Relaxed surfaces of Hg3Ti6N4 (R-3m)

Miller indices refer to the conventional cell with roughly a = 3.1 Å, c = 61.9 Å. A slab's termination, or an adsorbate's site, needn't be the most stable one. Unless it was free, the lattice is the bulk crystal's, which may come from another functional.

A (0001) slab (3 Hg, 4 N and 6 Ti atoms), relaxed in PBEsol:
13
Lattice="3.0702 0 0 -1.5351 2.6589 0 0 0 32.8157" pbc="T T F"
Hg 0 0 7.343
Ti 1.535 0.886 9.648
N 0 1.773 10.616
Ti 0 0 11.864
N 1.535 0.886 13.083
Ti 0 1.773 14.072
Hg 0 0 16.408
Ti 1.535 0.886 18.744
N 0 1.773 19.733
Ti 0 0 20.952
N 1.535 0.886 22.2
Ti 0 1.773 23.168
Hg 0 0 25.473
